Relaxed crystal structures

PbNb2O6 (C2/c), relaxed in r2SCAN+rVV10:
{"group": "C2/c", "cell": {"a": 17.049, "b": 4.916, "c": 5.586, "beta": 90.31}, "sites": [["Pb", "4e", 0, 0.2582, 0.25], ["Nb", "8f", 0.33, 0.2599, 0.3173], ["O", "8f", 0.426, 0.4108, 0.4006], ["O", "8f", 0.359, 0.0443, 0.0618], ["O", "8f", 0.2805, 0.5611, 0.1455]]}

InNbO3 (P21/c), relaxed in r2SCAN+rVV10:
{"group": "P2_1/c", "cell": {"a": 10.511, "b": 4.792, "c": 5.661, "beta": 95.57}, "sites": [["In", "4e", 0.3965, 0.5157, 0.257], ["Nb", "4e", 0.1315, 0.0111, 0.3435], ["O", "4e", 0.2836, 0.1945, 0.4376], ["O", "4e", 0.1867, 0.758, 0.126], ["O", "4e", 0.0439, 0.2884, 0.1369]]}

TlNbO3 (P21/c), relaxed in r2SCAN+rVV10:
{"group": "P2_1/c", "cell": {"a": 10.73, "b": 5.034, "c": 5.549, "beta": 88.85}, "sites": [["Tl", "4e", 0.3756, 0.5429, 0.2558], ["Nb", "4e", 0.1258, 0.013, 0.3095], ["O", "4e", 0.2802, 0.1407, 0.3836], ["O", "4e", 0.1704, 0.8002, 0.0474], ["O", "4e", 0.0509, 0.3155, 0.1434]]}

InNb3O8 (P-1), relaxed in r2SCAN+rVV10:
{"group": "P-1", "cell": {"a": 3.793, "b": 11.237, "c": 8.815, "alpha": 87.75, "beta": 89.93, "gamma": 80.45}, "sites": [["In", "2i", 0.848, 0.468, 0.2266], ["Nb", "2i", 0.2424, 0.0174, 0.747], ["Nb", "2i", 0.6408, 0.2271, 0.9325], ["Nb", "2i", 0.6393, 0.2306, 0.5461], ["O", "2i", 0.7165, 0.0698, 0.7454], ["O", "2i", 0.5919, 0.3145, 0.7355], ["O", "2i", 0.5772, 0.3491, 0.0541], ["O", "2i", 0.5821, 0.3516, 0.411], ["O", "2i", 0.707, 0.0861, 0.0886], ["O", "2i", 0.7067, 0.0876, 0.405], ["O", "2i", 0.1627, 0.1786, 0.9004], ["O", "2i", 0.162, 0.1805, 0.5817]]}

TlNb3O8 (C2/m), relaxed in r2SCAN+rVV10:
{"group": "C2/m", "cell": {"a": 21.709, "b": 3.793, "c": 8.904, "beta": 91.69}, "sites": [["Tl", "4i", 0.0145, 0, 0.2354], ["Nb", "4i", 0.2418, 0, 0.7477], ["Nb", "4i", 0.3655, 0, 0.0655], ["Nb", "4i", 0.3669, 0, 0.4499], ["O", "4i", 0.1586, 0, 0.5854], ["O", "4i", 0.1592, 0, 0.9015], ["O", "4i", 0.2847, 0, 0.2534], ["O", "4i", 0.2945, 0, 0.9095], ["O", "4i", 0.2951, 0, 0.5952], ["O", "4i", 0.4098, 0, 0.2606], ["O", "4i", 0.4282, 0, 0.9466], ["O", "4i", 0.4292, 0, 0.5792]]}

AgNbO3 (P21/c), relaxed in r2SCAN:
{"group": "P2_1/c", "cell": {"a": 9.003, "b": 5.042, "c": 5.511, "beta": 85.99}, "sites": [["Ag", "4e", 0.4216, 0.5703, 0.2708], ["Nb", "4e", 0.1524, 0.0164, 0.3043], ["O", "4e", 0.338, 0.1431, 0.3546], ["O", "4e", 0.2026, 0.8035, 0.0312], ["O", "4e", 0.0622, 0.3183, 0.1409]]}

TlNb3O8 (P21/m), relaxed in r2SCAN+rVV10:
{"group": "P2_1/m", "cell": {"a": 11.106, "b": 3.788, "c": 9.006, "beta": 93.03}, "sites": [["Tl", "2e", 0.4499, 0.75, 0.2767], ["Nb", "2e", 0.0137, 0.75, 0.7524], ["Nb", "2e", 0.227, 0.25, 0.9547], ["Nb", "2e", 0.2248, 0.25, 0.5746], ["O", "2e", 0.0656, 0.25, 0.7544], ["O", "2e", 0.3096, 0.25, 0.7696], ["O", "2e", 0.35, 0.25, 0.0845], ["O", "2e", 0.3517, 0.25, 0.4664], ["O", "2e", 0.0892, 0.25, 0.0983], ["O", "2e", 0.0904, 0.25, 0.4098], ["O", "2e", 0.1761, 0.75, 0.9183], ["O", "2e", 0.1746, 0.75, 0.6043]]}

TlNb3O8 (Immm), relaxed in r2SCAN:
{"group": "Immm", "cell": {"a": 3.803, "b": 22.062, "c": 8.972}, "sites": [["Tl", "2a", 0, 0, 0], ["Tl", "2c", 0.5, 0.5, 0], ["Nb", "4h", 0, 0.758, 0.5], ["Nb", "8l", 0, 0.3639, 0.1936], ["O", "4g", 0, 0.2834, 0], ["O", "4g", 0, 0.4066, 0], ["O", "8l", 0, 0.4269, 0.3101], ["O", "8l", 0, 0.2944, 0.3443], ["O", "8l", 0, 0.8396, 0.6575]]}

Tl2Nb4O11 (P21/m), relaxed in r2SCAN:
{"group": "P2_1/m", "cell": {"a": 13.008, "b": 3.798, "c": 12.313, "beta": 111.57}, "sites": [["Tl", "2e", 0.3463, 0.75, 0.871], ["Tl", "2e", 0.4697, 0.75, 0.6439], ["Nb", "2e", 0.0497, 0.75, 0.1949], ["Nb", "2e", 0.2147, 0.25, 0.0844], ["Nb", "2e", 0.2623, 0.25, 0.3782], ["Nb", "2e", 0.1105, 0.25, 0.5927], ["O", "2e", 0.0993, 0.25, 0.2051], ["O", "2e", 0.3169, 0.25, 0.2436], ["O", "2e", 0.3058, 0.25, 1.0074], ["O", "2e", 0.4019, 0.25, 0.4842], ["O", "2e", 0.0675, 0.25, 0.9421], ["O", "2e", 0.1798, 0.25, 0.4791], ["O", "2e", 0.0146, 0.25, 0.699], ["O", "2e", 0.1735, 0.75, 0.0986], ["O", "2e", 0.2205, 0.75, 0.3404], ["O", "2e", 0.2338, 0.25, 0.72], ["O", "2e", 0.0656, 0.75, 0.5627]]}

KNbO3 (P4mm), relaxed in r2SCAN+rVV10:
{"group": "P4mm", "cell": {"a": 3.97, "c": 4.071}, "sites": [["K", "1a", 0, 0, 0], ["Nb", "1b", 0.5, 0.5, 0.5163], ["O", "1b", 0.5, 0.5, 0.9722], ["O", "2c", 0.5, 0, 0.4759]]}

Tl2Nb4O11 (C2/m), relaxed in r2SCAN+rVV10:
{"group": "C2/m", "cell": {"a": 21.774, "b": 3.791, "c": 12.751, "beta": 86.09}, "sites": [["Tl", "4i", 0.9234, 0, 0.7337], ["Tl", "2a", 0, 0, 0], ["Tl", "2d", 0, 0.5, 0.5], ["Nb", "4i", 0.7745, 0, 0.1871], ["Nb", "4i", 0.3592, 0, 0.9965], ["Nb", "4i", 0.3972, 0, 0.2561], ["Nb", "4i", 0.3129, 0, 0.53], ["O", "4i", 0.2998, 0, 0.1673], ["O", "4i", 0.4197, 0, 0.1043], ["O", "4i", 0.4173, 0, 0.8921], ["O", "4i", 0.4724, 0, 0.3016], ["O", "4i", 0.2882, 0, 0.9025], ["O", "4i", 0.3468, 0, 0.3902], ["O", "4i", 0.2649, 0, 0.6858], ["O", "4i", 0.8392, 0, 0.0291], ["O", "4i", 0.8695, 0, 0.2412], ["O", "4i", 0.3841, 0, 0.5929], ["O", "4i", 0.7866, 0, 0.5282]]}

Tl2Nb4O11 (C2), relaxed in r2SCAN+rVV10:
{"group": "C2", "cell": {"a": 21.465, "b": 3.803, "c": 12.685, "beta": 92.63}, "sites": [["Tl", "2a", 0, 0, 0], ["Tl", "2b", 0, 0.1984, 0.5], ["Tl", "4c", 0.078, 0.9197, 0.733], ["Nb", "4c", 0.1018, 0.506, 0.2627], ["Nb", "4c", 0.1401, 0.491, 1.0014], ["Nb", "4c", 0.1862, 0.4865, 0.5305], ["Nb", "4c", 0.2255, -0.0029, 0.1886], ["O", "4c", 0.0277, 0.5183, 0.3203], ["O", "4c", 0.078, 0.4957, 0.112], ["O", "4c", 0.0821, 0.4852, 0.8975], ["O", "4c", 0.1109, 0.4825, 0.5865], ["O", "4c", 0.1295, 0, 0.2462], ["O", "4c", 0.1579, 0.491, 0.3886], ["O", "4c", 0.1592, -0.0059, 0.0332], ["O", "4c", 0.2002, 0.4973, 0.1692], ["O", "4c", 0.2126, 0.4993, 0.9067], ["O", "4c", 0.2122, -0.0119, 0.5295], ["O", "4c", 0.2316, 0.4942, 0.6873]]}

Tl2Nb4O11 (C2/c), relaxed in r2SCAN+rVV10:
{"group": "C2/c", "cell": {"a": 34.723, "b": 4.959, "c": 5.548, "beta": 102.33}, "sites": [["Tl", "8f", 0.2104, 0.7932, 0.1978], ["Nb", "8f", 0.1306, 0.2625, 0.1377], ["Nb", "8f", 0.0508, 0.2419, 0.4026], ["O", "8f", 0.1794, 0.392, 0.2853], ["O", "8f", 0.1448, 0.0556, 0.8913], ["O", "8f", 0.1069, 0.5731, 0.941], ["O", "8f", 0.0397, 0.4479, 0.646], ["O", "8f", 0.0746, 0.9351, 0.5971], ["O", "4e", 0, 0.1043, 0.25]]}
